Relaxed point defects in Zn2Sn2As3N (C2)

Each is one defect in a periodic cell, named by the atoms that it adds and removes. Nearby atoms may have rearranged, and its site needn't be the most stable one. Unless it was free, the lattice is the bulk crystal's, which may come from another functional.

As in place of one Sn atom (As19N6Sn11Zn12, charge +1), loosely relaxed in r2SCAN:
48
Lattice="-3.7021 8.4308 -4.9865 3.7021 8.4308 4.9865 4.9516 0 -9.9917" pbc="T T T"
As 2.318 12.342 -11.175
As 2.426 6.765 -11.078
Zn 0.642 8.444 -10.942
As 4.932 15.266 -9.996
As 4.959 3.987 -9.867
Zn 3.156 11.223 -9.07
Zn 3.162 5.605 -9.015
As 1.331 9.608 -8.898
As 5.389 2.373 -8.021
Sn 5.406 8.022 -8.013
Sn 5.42 13.601 -8.017
N 3.873 1.294 -7.543
N 3.697 6.831 -7.488
N 3.697 12.425 -7.51
Sn 2.052 2.444 -6.98
Sn 1.982 8.014 -6.961
Sn 2.009 13.642 -6.97
As 6.05 9.61 -6.066
As -0.096 12.414 -6.088
Zn 4.246 5.613 -5.952
As -0.123 6.812 -6.044
Zn -1.964 8.422 -5.924
Zn 4.216 11.243 -5.931
As 2.47 4.103 -4.984
As 2.414 9.695 -4.975
As 2.509 15.344 -5.021
Zn 6.932 8.455 -4.076
Zn 0.674 5.625 -4.03
Zn 0.658 11.258 -4.048
As 5.094 6.804 -3.936
As -1.252 9.667 -3.877
As 5.023 12.433 -3.915
Sn 2.929 2.395 -3.03
Sn 2.959 7.998 -3.038
Sn 2.926 13.658 -3.02
N 1.229 1.191 -2.491
N 1.233 6.828 -2.485
N 1.231 12.435 -2.495
Sn -0.461 8.042 -1.958
Sn -0.49 13.611 -2.006
Sn -0.48 2.359 -1.939
As 3.668 9.596 -1.112
Zn 1.829 11.233 -0.954
Zn 1.82 5.635 -0.934
As 0.023 9.724 0.004
Zn 4.418 8.425 0.924
As 2.562 6.816 1.083
As 2.591 12.396 1.107

Zn in place of one N atom (As18N5Sn12Zn13, charge +1), loosely relaxed in r2SCAN:
48
Lattice="-3.7021 8.4308 -4.9865 3.7021 8.4308 4.9865 4.9516 0 -9.9917" pbc="T T T"
As 2.549 6.648 -11.074
As 2.423 12.439 -11.104
Zn 0.764 7.994 -10.392
As 4.825 9.753 -9.992
Zn 3.139 11.313 -9.049
Zn 3.229 5.518 -8.947
As 1.349 9.672 -8.837
Sn 5.718 2.364 -8.101
Sn 5.387 8.056 -8.076
Sn 5.422 13.632 -8.046
Zn 3.718 0.875 -7.507
N 3.712 6.847 -7.493
N 3.714 12.474 -7.493
Sn 1.714 2.356 -6.891
Sn 2.038 8.057 -6.912
Sn 2.005 13.63 -6.939
As 6.077 9.674 -6.152
As -0.069 6.83 -6.067
As -0.093 12.425 -6.067
Zn 4.196 5.517 -6.042
Zn -1.827 8.517 -5.96
Zn 4.289 11.315 -5.936
As 2.383 4.108 -5.033
As 2.604 9.754 -4.996
As 2.362 15.371 -4.99
Zn 6.65 7.987 -4.602
Zn 0.843 11.312 -4.054
Zn 0.67 5.648 -4.017
As -0.861 9.634 -3.98
As 4.871 6.642 -3.91
As 5.004 12.437 -3.879
Sn 2.917 2.454 -3.061
Sn 2.915 8.068 -3.014
Sn 2.941 13.707 -3.012
N 1.238 1.249 -2.496
N 1.235 6.854 -2.498
N 1.239 12.519 -2.496
Sn -0.444 8.068 -1.982
Sn -0.464 13.707 -1.982
Sn -0.441 2.453 -1.93
Zn 1.803 5.649 -0.981
As 3.339 9.631 -1.015
Zn 1.636 11.313 -0.938
As 0.091 4.113 0.034
As 0.108 15.373 -0.001
Zn 4.299 8.517 0.972
As 2.543 6.827 1.071
As 2.568 12.423 1.078

Zn in place of one N atom (As18N5Sn12Zn13, charge +3), loosely relaxed in r2SCAN:
48
Lattice="-3.7021 8.4308 -4.9865 3.7021 8.4308 4.9865 4.9516 0 -9.9917" pbc="T T T"
As 2.464 6.699 -11.12
As 2.393 12.419 -11.114
Zn 0.713 8.191 -10.589
Zn 3.275 5.62 -9.05
Zn 3.188 11.285 -9.088
As 1.365 9.664 -8.857
Sn 5.434 8.073 -8.083
Sn 5.327 2.291 -7.983
Sn 5.427 13.584 -8.048
N 3.744 6.876 -7.521
N 3.733 12.398 -7.486
Sn 2.033 8.035 -6.954
Sn 1.938 2.597 -6.905
Sn 2.022 13.514 -6.9
Zn 4.291 5.605 -6.077
As 6.091 9.656 -6.144
As -0.152 12.408 -6.053
As -0.074 6.853 -6.043
Zn -1.86 8.513 -5.943
Zn 4.285 11.248 -5.913
As 2.497 9.737 -4.998
As 2.404 15.311 -4.976
As 2.486 4.193 -4.939
Zn 6.857 8.078 -4.561
Zn 0.726 11.254 -4.057
Zn 0.638 5.644 -4.015
As -1.127 9.67 -3.923
As 5.063 12.508 -3.941
As 4.977 6.709 -3.813
Sn 2.934 2.42 -3.035
Sn 2.855 8.07 -3.026
Sn 2.973 13.636 -2.921
N 1.238 1.238 -2.493
N 1.21 6.842 -2.493
N 1.24 12.461 -2.52
Zn 5.91 8.402 -2.068
Sn -0.489 8.061 -2.018
Sn -0.482 13.645 -2.027
Sn -0.432 2.463 -1.919
Zn 1.792 5.672 -0.965
As 3.546 9.642 -1.045
Zn 1.699 11.293 -0.935
As -0.039 9.73 -0.055
As 0.164 15.255 -0.052
As 0.103 4.072 0.088
As 2.567 6.809 1.046
Zn 4.338 8.485 1
As 2.59 12.395 1.082

Zn in place of one N atom (As18N5Sn12Zn13, charge -1), loosely relaxed in r2SCAN:
48
Lattice="-3.7021 8.4308 -4.9865 3.7021 8.4308 4.9865 4.9516 0 -9.9917" pbc="T T T"
As 2.475 12.532 -11.066
As 2.608 6.568 -11.036
Zn 0.723 7.896 -10.609
As 4.837 9.736 -9.944
Zn 3.119 11.289 -9.052
As 1.307 9.621 -8.969
Zn 3.295 5.5 -8.948
Sn 5.43 13.624 -8.051
Sn 5.616 2.445 -7.991
Sn 5.417 8.063 -8.005
Zn 3.712 0.836 -7.479
N 3.713 6.856 -7.492
N 3.714 12.457 -7.496
Sn 1.805 2.446 -7
Sn 2.01 8.066 -6.981
Sn 2 13.624 -6.935
As -0.092 6.851 -6.082
As -0.1 12.398 -6.088
Zn 4.133 5.501 -6.038
As 6.119 9.623 -6.019
Zn -1.82 8.57 -5.943
Zn 4.308 11.291 -5.937
As 2.294 4.144 -5.055
As 2.588 9.741 -5.042
As 2.326 15.367 -4.962
Zn 6.702 7.904 -4.375
Zn 0.814 11.253 -4.061
Zn 0.638 5.688 -4.006
As 4.82 6.572 -3.949
As -0.953 9.663 -3.91
As 4.947 12.537 -3.923
Sn 2.912 2.466 -3.125
Sn 2.939 8.077 -3.033
Sn 2.878 13.71 -3.026
N 1.238 1.278 -2.498
N 1.237 6.886 -2.5
N 1.235 12.448 -2.494
Sn -0.467 8.077 -1.966
Sn -0.407 13.714 -1.968
Sn -0.436 2.467 -1.872
As 3.423 9.662 -1.087
Zn 1.84 5.692 -0.994
Zn 1.654 11.249 -0.932
As 0.147 15.369 -0.03
As 0.185 4.147 0.054
Zn 4.296 8.573 0.949
As 2.57 6.853 1.084
As 2.576 12.398 1.088

Zn in place of one As atom (As17N6Sn12Zn13, charge +1), loosely relaxed in r2SCAN:
48
Lattice="-3.7021 8.4308 -4.9865 3.7021 8.4308 4.9865 4.9516 0 -9.9917" pbc="T T T"
As 2.413 6.83 -11.067
Zn 0.543 8.406 -11.038
Zn 2.189 12.171 -10.815
Zn 3.191 5.615 -9.085
As 1.365 9.756 -9.082
Zn 3.432 11.139 -8.84
Sn 5.247 2.483 -7.983
Sn 5.489 7.973 -8.003
Sn 5.498 13.684 -8.019
N 3.615 1.134 -7.58
N 3.714 6.837 -7.53
N 3.803 12.483 -7.448
Sn 2.033 8.12 -7.075
Sn 1.929 2.308 -7.021
Sn 2.052 13.636 -6.968
As -0.071 6.918 -6.12
As 6.104 9.628 -6.113
As -0.073 12.446 -6.1
Zn 4.013 5.65 -5.959
Zn -1.89 8.544 -5.908
Zn 4.311 11.273 -5.872
As 2.398 4.048 -5.076
As 2.471 9.748 -5.039
As 2.489 15.351 -4.998
Zn 6.908 8.376 -4.165
Zn 0.65 5.683 -4.092
As 5.109 6.692 -4.036
Zn 0.682 11.297 -4.031
As -1.2 9.754 -3.853
As 5.034 12.455 -3.873
Sn 2.938 2.444 -3.054
Sn 2.953 7.979 -3.149
Sn 2.912 13.679 -2.999
N 1.253 1.211 -2.535
N 1.237 6.843 -2.532
N 1.257 12.431 -2.456
Sn -0.449 2.424 -2.001
Sn -0.464 8.076 -2.008
Sn -0.507 13.467 -1.7
As 3.591 9.452 -1.109
Zn 1.788 5.665 -0.956
Zn 1.876 11.187 -0.994
As 0.008 4.109 -0.05
As 0.1 9.682 0.014
As 0.101 15.363 0.012
Zn 4.375 8.338 0.995
As 2.598 12.412 1.024
As 2.58 6.614 1.221

Zn in place of one As atom (As17N6Sn12Zn13, charge +3), loosely relaxed in r2SCAN:
48
Lattice="-3.7021 8.4308 -4.9865 3.7021 8.4308 4.9865 4.9516 0 -9.9917" pbc="T T T"
As 2.398 6.838 -11.05
Zn 0.539 8.426 -11.024
Zn 2.168 12.196 -10.787
Zn 3.165 5.653 -9.075
As 1.377 9.779 -9.088
Zn 3.448 11.123 -8.795
Sn 5.282 2.466 -8.036
Sn 5.471 7.983 -8.017
Sn 5.502 13.669 -7.99
N 3.635 1.156 -7.562
N 3.699 6.859 -7.535
N 3.797 12.474 -7.415
Sn 2.016 8.141 -7.059
Sn 1.935 2.33 -7.027
Sn 2.051 13.641 -6.938
As -0.09 6.895 -6.109
As 6.097 9.593 -6.089
As -0.107 12.428 -6.083
Zn 3.989 5.654 -5.989
Zn -1.887 8.53 -5.961
Zn 4.322 11.261 -5.863
As 2.372 4.065 -5.082
As 2.492 9.739 -5.016
As 2.49 15.357 -4.991
Zn 0.622 5.697 -4.053
As 5.129 6.637 -4.059
Zn 6.93 8.381 -4.132
Zn 0.717 11.264 -4.053
As -1.201 9.686 -3.88
As 5.058 12.451 -3.895
Sn 2.923 2.461 -3.07
Sn 2.967 7.959 -3.133
Sn 2.931 13.671 -3.012
N 1.245 1.213 -2.54
N 1.235 6.846 -2.514
N 1.259 12.417 -2.484
Sn -0.469 2.403 -1.998
Sn -0.462 8.076 -1.981
Sn -0.486 13.488 -1.767
As 3.608 9.456 -1.109
Zn 1.789 5.667 -0.962
Zn 1.891 11.195 -1.018
As -0.019 4.132 -0.054
As 0.119 9.711 0.002
As 0.069 15.34 0.037
Zn 4.372 8.363 0.984
As 2.607 12.403 1.026
As 2.6 6.636 1.184

Zn in place of one As atom (As17N6Sn12Zn13, charge -1), loosely relaxed in r2SCAN:
48
Lattice="-3.7021 8.4308 -4.9865 3.7021 8.4308 4.9865 4.9516 0 -9.9917" pbc="T T T"
As 2.383 6.783 -11.076
As 2.401 12.347 -11.081
Zn 0.544 8.375 -10.902
Zn 4.948 4.233 -9.994
Zn 3.256 5.76 -9.002
Zn 3.187 11.245 -9.038
As 1.475 4.013 -8.893
As 1.376 9.594 -8.905
Sn 5.215 2.419 -8.1
Sn 5.456 8.059 -7.998
Sn 5.416 13.612 -8.026
N 3.694 12.433 -7.462
N 3.636 1.1 -7.43
N 3.736 6.886 -7.423
Sn 1.967 13.619 -6.954
Sn 1.984 2.362 -6.942
Sn 2.017 8.057 -6.922
As -0.067 6.77 -6.075
As 6.17 9.636 -6.095
Zn 4.301 5.576 -5.953
Zn -1.884 8.402 -5.931
Zn 4.325 11.242 -5.921
As 2.468 4.06 -4.998
As 2.47 9.795 -4.998
As 2.473 15.275 -4.997
Zn 6.832 8.402 -4.066
Zn 0.615 11.245 -4.077
Zn 0.636 5.58 -4.039
As 5.012 6.771 -3.922
As -1.225 9.636 -3.902
Sn 2.964 2.362 -3.055
Sn 2.931 8.055 -3.076
Sn 2.98 13.617 -3.044
N 1.312 1.101 -2.565
N 1.21 6.887 -2.574
N 1.251 12.433 -2.535
Sn -0.509 8.062 -1.997
Sn -0.471 13.611 -1.97
Sn -0.268 2.418 -1.894
As 3.471 4.018 -1.105
As 3.572 9.594 -1.091
Zn 1.687 5.759 -0.993
Zn 1.763 11.247 -0.96
As 0 9.702 -0.002
As -0.003 15.302 -0.003
Zn 4.404 8.376 0.907
As 2.567 6.784 1.077
As 2.543 12.346 1.088

Zn in place of one As atom (As17N6Sn12Zn13, charge -3), loosely relaxed in r2SCAN:
48
Lattice="-3.7021 8.4308 -4.9865 3.7021 8.4308 4.9865 4.9516 0 -9.9917" pbc="T T T"
As 2.376 6.776 -11.048
Zn 0.508 8.376 -10.942
Zn 2.196 12.394 -10.887
As 4.885 15.28 -10.06
As 4.887 9.765 -10.004
Zn 3.238 5.568 -9.031
Zn 3.188 11.34 -8.971
As 1.35 9.659 -8.946
Sn 5.413 7.992 -8.079
Sn 5.383 13.684 -8.053
Sn 5.389 2.343 -7.802
N 3.604 1.074 -7.532
N 3.676 6.842 -7.501
N 3.733 12.467 -7.399
Sn 1.972 8.043 -6.992
Sn 1.979 13.626 -6.962
Sn 1.985 2.33 -6.948
As -0.125 6.771 -6.097
As 6.095 9.589 -6.133
As -0.125 12.404 -6.07
Zn 4.193 5.621 -5.97
Zn -1.965 8.374 -5.936
Zn 4.311 11.238 -5.893
As 2.413 4.066 -4.995
As 2.497 9.708 -5.003
As 2.437 15.316 -4.998
Zn 6.812 8.35 -4.107
Zn 0.686 11.178 -4.057
Zn 0.642 5.627 -4.033
As 4.942 6.76 -3.912
As -1.191 9.576 -3.95
As 5.104 12.398 -3.883
Sn 2.959 13.607 -3.063
Sn 2.924 2.397 -3.042
Sn 2.905 8.026 -2.993
N 1.321 12.387 -2.562
N 1.229 1.204 -2.488
N 1.202 6.816 -2.473
Sn -0.507 8.048 -1.978
Sn -0.447 2.442 -1.916
Sn -0.584 13.362 -1.948
As 3.565 9.606 -1.037
Zn 1.77 11.247 -0.963
Zn 1.771 5.652 -0.889
As 0.078 4.045 0.104
Zn 4.339 8.423 0.991
As 2.525 12.418 1.098
As 2.603 6.767 1.155

Zn in place of one As atom (As17N6Sn12Zn13, charge +2, atomic moments summing to 0.6 μB), relaxed in r2SCAN:
48
Lattice="-3.7021 8.4308 -4.9865 3.7021 8.4308 4.9865 4.9516 0 -9.9917" pbc="T T T"
As 2.41 6.84 -11.062
Zn 0.541 8.416 -11.029
Zn 2.151 12.184 -10.787
Zn 3.173 5.638 -9.081
As 1.371 9.766 -9.088
Zn 3.445 11.132 -8.831
Sn 5.266 2.475 -8.009
Sn 5.478 7.981 -8.009
Sn 5.501 13.678 -8.003
N 3.626 1.14 -7.574
N 3.705 6.849 -7.533
N 3.804 12.474 -7.436
Sn 2.027 8.136 -7.065
Sn 1.936 2.315 -7.023
Sn 2.059 13.635 -6.95
As -0.079 6.909 -6.118
As 6.102 9.609 -6.107
As -0.089 12.442 -6.097
Zn 4.001 5.657 -5.974
Zn -1.888 8.54 -5.927
Zn 4.318 11.264 -5.872
As 2.39 4.055 -5.08
As 2.477 9.747 -5.025
As 2.487 15.355 -4.991
Zn 6.915 8.378 -4.152
Zn 0.64 5.692 -4.076
As 5.12 6.66 -4.043
Zn 0.691 11.28 -4.044
As -1.204 9.721 -3.861
As 5.045 12.452 -3.884
Sn 2.934 2.447 -3.064
Sn 2.961 7.971 -3.142
Sn 2.916 13.673 -3.005
N 1.25 1.21 -2.532
N 1.241 6.843 -2.526
N 1.252 12.421 -2.47
Sn -0.459 2.411 -1.996
Sn -0.456 8.077 -1.994
Sn -0.504 13.471 -1.731
As 3.605 9.454 -1.11
Zn 1.791 5.668 -0.958
Zn 1.89 11.192 -1.011
As -0.007 4.126 -0.052
As 0.118 9.696 0.006
As 0.083 15.349 0.025
Zn 4.371 8.351 0.993
As 2.607 12.407 1.025
As 2.583 6.626 1.208

Zn in place of one As atom (As17N6Sn12Zn13, charge -2, atomic moments summing to 0.5 μB), loosely relaxed in r2SCAN:
48
Lattice="-3.7021 8.4308 -4.9865 3.7021 8.4308 4.9865 4.9516 0 -9.9917" pbc="T T T"
As 2.38 6.793 -11.07
Zn 0.528 8.399 -10.959
Zn 2.197 12.344 -10.797
As 4.904 9.75 -9.981
Zn 3.214 5.586 -9.073
As 1.362 9.643 -8.942
Zn 3.204 11.307 -8.902
Sn 5.422 7.989 -8.044
Sn 5.394 13.674 -8.049
Sn 5.346 2.45 -7.858
N 3.626 1.108 -7.542
N 3.693 6.805 -7.502
N 3.746 12.472 -7.367
Sn 1.973 2.326 -6.966
Sn 1.969 8.007 -7.002
Sn 1.989 13.627 -6.957
As -0.141 6.799 -6.066
As 6.095 9.597 -6.114
As -0.116 12.418 -6.078
Zn 4.115 5.603 -5.928
Zn -1.982 8.414 -5.902
Zn 4.311 11.244 -5.861
As 2.385 4.05 -4.993
As 2.491 9.686 -5.025
As 2.454 15.328 -4.995
Zn 6.863 8.357 -4.117
Zn 0.698 11.185 -4.078
Zn 0.621 5.637 -4.024
As 4.991 6.75 -3.937
As -1.214 9.641 -3.918
As 5.082 12.418 -3.868
Sn 2.934 2.389 -3.03
Sn 2.918 8.009 -3.028
Sn 2.949 13.632 -3.035
N 1.329 12.378 -2.561
N 1.228 1.199 -2.49
N 1.198 6.837 -2.485
Sn -0.462 2.426 -1.959
Sn -0.507 8.074 -1.988
Sn -0.573 13.322 -1.948
As 3.575 9.567 -1.054
Zn 1.794 11.22 -0.975
Zn 1.763 5.661 -0.908
As -0.048 15.258 -0.08
As 0.04 4.065 0.022
Zn 4.347 8.389 0.992
As 2.525 12.412 1.074
As 2.58 6.736 1.158

Zn in place of one Sn atom (As18N6Sn11Zn13, charge -2), loosely relaxed in r2SCAN:
48
Lattice="-3.7021 8.4308 -4.9865 3.7021 8.4308 4.9865 4.9516 0 -9.9917" pbc="T T T"
As 2.347 12.305 -11.161
As 2.406 6.795 -11.038
Zn 0.588 8.445 -10.924
As 4.906 9.692 -9.976
As 4.955 15.317 -9.972
As 5.053 4.01 -9.835
Zn 3.259 5.569 -9.057
Zn 3.132 11.32 -9.07
As 1.355 9.609 -8.868
Sn 5.433 8.03 -8.01
Sn 5.413 13.656 -7.99
Zn 5.301 2.294 -7.929
N 3.739 6.807 -7.477
N 3.715 12.445 -7.458
N 3.696 1.177 -7.449
Sn 2.043 2.365 -6.938
Sn 2.031 7.998 -6.944
Sn 2.007 13.647 -6.931
As -0.099 6.807 -6.051
As 6.111 9.611 -6.064
As -0.097 12.438 -6.045
Zn 4.342 5.572 -5.942
Zn 4.271 11.231 -5.901
Zn -1.888 8.495 -5.827
As 2.485 4.077 -4.965
As 2.465 9.705 -4.967
As 2.486 15.318 -4.948
Zn 0.684 5.604 -4.029
Zn 6.884 8.438 -4.009
Zn 0.607 11.186 -4.012
As 5.043 6.791 -3.9
As 5.055 12.421 -3.869
As -1.304 9.702 -3.802
Sn 2.947 2.397 -2.988
Sn 2.941 8.012 -2.997
Sn 2.92 13.614 -2.989
N 1.235 1.216 -2.452
N 1.232 6.818 -2.477
N 1.214 12.417 -2.47
Sn -0.493 8.053 -2.024
Sn -0.432 2.463 -1.866
Sn -0.526 13.591 -1.919
As 3.601 9.611 -1.057
Zn 1.708 5.606 -0.898
Zn 1.75 11.214 -0.909
Zn 4.396 8.438 0.985
As 2.584 6.793 1.117
As 2.551 12.405 1.118

Sn in place of one N atom (As18N5Sn13Zn12, charge +1), loosely relaxed in r2SCAN:
48
Lattice="-3.7021 8.4308 -4.9865 3.7021 8.4308 4.9865 4.9516 0 -9.9917" pbc="T T T"
As 2.61 6.581 -11.033
As 2.477 12.522 -11.029
Zn 0.796 7.895 -10.373
As 4.853 9.758 -9.985
Zn 3.28 5.49 -8.951
Zn 3.147 11.303 -9.025
As 1.365 9.642 -8.856
Sn 5.385 8.038 -8.072
Sn 5.43 13.648 -8.053
Sn 5.74 2.524 -8.025
Sn 3.717 0.777 -7.489
N 3.713 6.818 -7.493
N 3.714 12.492 -7.494
Sn 1.686 2.528 -6.964
Sn 2.04 8.038 -6.915
Sn 1.997 13.648 -6.937
As -0.076 6.832 -6.061
As 6.062 9.639 -6.13
As -0.088 12.409 -6.077
Zn 4.147 5.489 -6.036
Zn -1.818 8.546 -5.961
Zn 4.281 11.301 -5.964
As 2.338 4.126 -5.025
As 2.571 9.759 -5.003
As 2.326 15.384 -4.951
Zn 6.631 7.902 -4.606
Zn 0.647 5.662 -4.001
As 4.817 6.584 -3.955
Zn 0.793 11.289 -4.044
As 4.948 12.523 -3.962
As -0.931 9.625 -3.945
Sn 2.92 2.445 -3.087
Sn 2.92 8.069 -3.029
Sn 2.897 13.721 -3.019
N 1.237 1.258 -2.498
N 1.237 6.861 -2.497
N 1.236 12.479 -2.495
Sn -0.446 8.069 -1.967
Sn -0.424 13.723 -1.974
Sn -0.446 2.446 -1.909
As 3.405 9.627 -1.051
Zn 1.828 5.661 -0.994
Zn 1.679 11.288 -0.947
As 0.134 4.128 0.027
As 0.144 15.386 -0.045
Zn 4.291 8.546 0.966
As 2.549 6.832 1.068
As 2.564 12.41 1.083

Sn in place of one N atom (As18N5Sn13Zn12, charge +3), loosely relaxed in r2SCAN:
48
Lattice="-3.7021 8.4308 -4.9865 3.7021 8.4308 4.9865 4.9516 0 -9.9917" pbc="T T T"
As 2.536 6.583 -11.05
As 2.388 12.48 -11.053
Zn 0.713 7.836 -10.254
As 4.823 9.749 -10.001
Zn 3.227 5.534 -8.951
Zn 3.1 11.31 -9.036
As 1.334 9.638 -8.85
Sn 5.651 2.549 -8.103
Sn 5.364 8.04 -8.09
Sn 5.395 13.607 -8.051
Sn 3.684 0.63 -7.475
N 3.691 6.829 -7.487
N 3.682 12.447 -7.48
Sn 1.756 2.561 -6.877
Sn 2.01 8.035 -6.897
Sn 1.98 13.618 -6.907
As 6.029 9.642 -6.137
As -0.15 12.395 -6.06
Zn 4.163 5.557 -6.004
As -0.111 6.804 -6.044
Zn -1.861 8.495 -5.981
Zn 4.252 11.295 -5.926
As 2.54 9.733 -4.971
As 2.331 4.17 -4.945
As 2.28 15.283 -4.89
Zn 6.681 7.863 -4.735
Zn 0.767 11.254 -4.065
Zn 0.6 5.69 -3.977
As -0.994 9.597 -3.99
As 4.862 6.612 -3.904
As 4.98 12.476 -3.926
Sn 2.885 2.432 -3.053
Sn 2.915 8.068 -2.988
Sn 2.886 13.643 -2.965
N 1.208 1.228 -2.491
N 1.214 6.881 -2.486
N 1.21 12.406 -2.494
Sn -0.491 8.063 -1.981
Sn -0.463 13.642 -2.019
Sn -0.464 2.438 -1.936
Zn 1.82 5.682 -0.997
As 3.436 9.622 -1.005
Zn 1.653 11.244 -0.923
As 0.14 15.272 -0.083
As 0.096 4.146 -0.025
Zn 4.281 8.508 0.982
As 2.538 6.805 1.057
As 2.569 12.397 1.071

Sn in place of one N atom (As18N5Sn13Zn12, charge +5), loosely relaxed in r2SCAN:
48
Lattice="-3.7021 8.4308 -4.9865 3.7021 8.4308 4.9865 4.9516 0 -9.9917" pbc="T T T"
As 2.471 6.639 -11.107
As 2.377 12.45 -11.062
Zn 0.674 7.872 -10.228
As 4.83 9.736 -10.008
Zn 3.197 5.571 -8.95
Zn 3.13 11.307 -9.048
As 1.357 9.637 -8.843
Sn 5.724 2.542 -8.159
Sn 5.369 8.046 -8.085
Sn 5.389 13.584 -8.068
Sn 3.667 0.661 -7.501
N 3.693 6.848 -7.488
N 3.689 12.428 -7.479
Sn 2.012 8.04 -6.892
Sn 1.989 13.584 -6.893
Sn 1.635 2.55 -6.812
As 6.022 9.638 -6.129
Zn 4.205 5.578 -6.03
As -0.089 6.787 -6.022
Zn -1.841 8.485 -6.005
As -0.153 12.39 -6.048
Zn 4.24 11.298 -5.909
As 2.403 4.167 -4.951
As 2.535 9.732 -4.964
As 2.266 15.287 -4.91
Zn 6.698 7.852 -4.767
Zn 0.788 11.289 -4.064
Zn 0.626 5.649 -3.976
As -0.944 9.583 -4.02
As 4.903 6.642 -3.855
As 5.007 12.458 -3.911
Sn 2.903 2.427 -3.039
Sn 2.887 8.059 -2.997
Sn 2.904 13.66 -2.953
N 1.216 1.228 -2.492
N 1.212 6.852 -2.49
N 1.214 12.437 -2.494
Sn -0.468 8.054 -1.985
Sn -0.476 13.657 -2.032
Sn -0.474 2.423 -1.942
Zn 1.81 5.661 -1.003
As 3.351 9.588 -0.959
Zn 1.62 11.297 -0.912
As 0.16 15.28 -0.071
As 0.038 4.163 -0.038
As 2.52 6.795 1.045
Zn 4.276 8.49 1.016
As 2.573 12.39 1.075

Sn in place of one N atom (As18N5Sn13Zn12, charge -1), loosely relaxed in r2SCAN:
48
Lattice="-3.7021 8.4308 -4.9865 3.7021 8.4308 4.9865 4.9516 0 -9.9917" pbc="T T T"
As 2.458 12.518 -11.071
As 2.558 6.618 -11.048
Zn 0.738 8.007 -10.404
As 4.838 9.733 -10.011
Zn 3.149 11.292 -9.052
Zn 3.254 5.519 -8.983
As 1.378 9.639 -8.793
Sn 5.697 2.542 -8.096
Sn 5.371 8.037 -8.099
Sn 5.415 13.649 -8.059
Sn 3.713 0.773 -7.49
N 3.713 6.815 -7.493
N 3.712 12.48 -7.494
Sn 1.731 2.542 -6.891
Sn 2.054 8.037 -6.888
Sn 2.01 13.649 -6.928
As 6.047 9.639 -6.195
As -0.082 6.83 -6.072
As -0.083 12.424 -6.068
Zn 4.172 5.521 -6.002
Zn -1.86 8.513 -5.952
Zn 4.277 11.292 -5.936
As 2.347 4.16 -4.956
As 2.588 9.733 -4.976
As 2.364 15.325 -4.905
Zn 6.69 8.012 -4.579
Zn 0.819 11.236 -4.077
Zn 0.648 5.689 -4.003
As -0.959 9.638 -3.976
As 4.869 6.62 -3.939
As 4.967 12.518 -3.917
Sn 2.931 2.439 -3.053
Sn 2.96 8.071 -2.992
Sn 2.886 13.667 -2.994
N 1.237 1.25 -2.497
N 1.237 6.899 -2.497
N 1.237 12.409 -2.497
Sn -0.486 8.071 -2.003
Sn -0.413 13.667 -2.002
Sn -0.457 2.439 -1.944
Zn 1.826 5.687 -0.993
As 3.435 9.639 -1.019
Zn 1.656 11.236 -0.918
As 0.109 15.324 -0.091
As 0.127 4.158 -0.04
Zn 4.333 8.513 0.957
As 2.555 6.829 1.076
As 2.556 12.425 1.072

Sn in place of one N atom (As18N5Sn13Zn12, charge +2, atomic moments summing to 0.7 μB), loosely relaxed in r2SCAN:
48
Lattice="-3.7021 8.4308 -4.9865 3.7021 8.4308 4.9865 4.9516 0 -9.9917" pbc="T T T"
As 2.584 6.598 -11.057
As 2.448 12.506 -11.048
Zn 0.765 7.875 -10.316
As 4.845 9.752 -9.994
Zn 3.258 5.53 -8.957
Zn 3.143 11.31 -9.036
As 1.357 9.653 -8.854
Sn 5.7 2.552 -8.083
Sn 5.396 8.041 -8.077
Sn 5.427 13.634 -8.06
Sn 3.714 0.726 -7.493
N 3.713 6.837 -7.493
N 3.713 12.478 -7.494
Sn 1.727 2.553 -6.904
Sn 2.03 8.041 -6.911
Sn 2 13.635 -6.927
As -0.083 6.832 -6.051
As 6.068 9.653 -6.133
As -0.107 12.411 -6.07
Zn 4.168 5.531 -6.029
Zn -1.829 8.532 -5.969
Zn 4.283 11.309 -5.952
As 2.352 4.159 -4.981
As 2.581 9.752 -4.992
As 2.319 15.336 -4.932
Zn 6.662 7.876 -4.671
Zn 0.812 11.281 -4.062
Zn 0.637 5.684 -3.995
As -0.941 9.633 -3.975
As 4.843 6.599 -3.93
As 4.977 12.505 -3.941
Sn 2.916 2.449 -3.067
Sn 2.927 8.077 -3.011
Sn 2.904 13.697 -2.99
N 1.237 1.253 -2.498
N 1.237 6.88 -2.497
N 1.237 12.454 -2.497
Sn -0.453 8.077 -1.983
Sn -0.429 13.697 -2.005
Sn -0.443 2.45 -1.928
Zn 1.837 5.683 -1.001
As 3.415 9.635 -1.02
Zn 1.661 11.281 -0.933
As 0.154 15.335 -0.063
As 0.122 4.159 -0.014
Zn 4.301 8.533 0.973
As 2.557 6.831 1.056
As 2.581 12.411 1.075
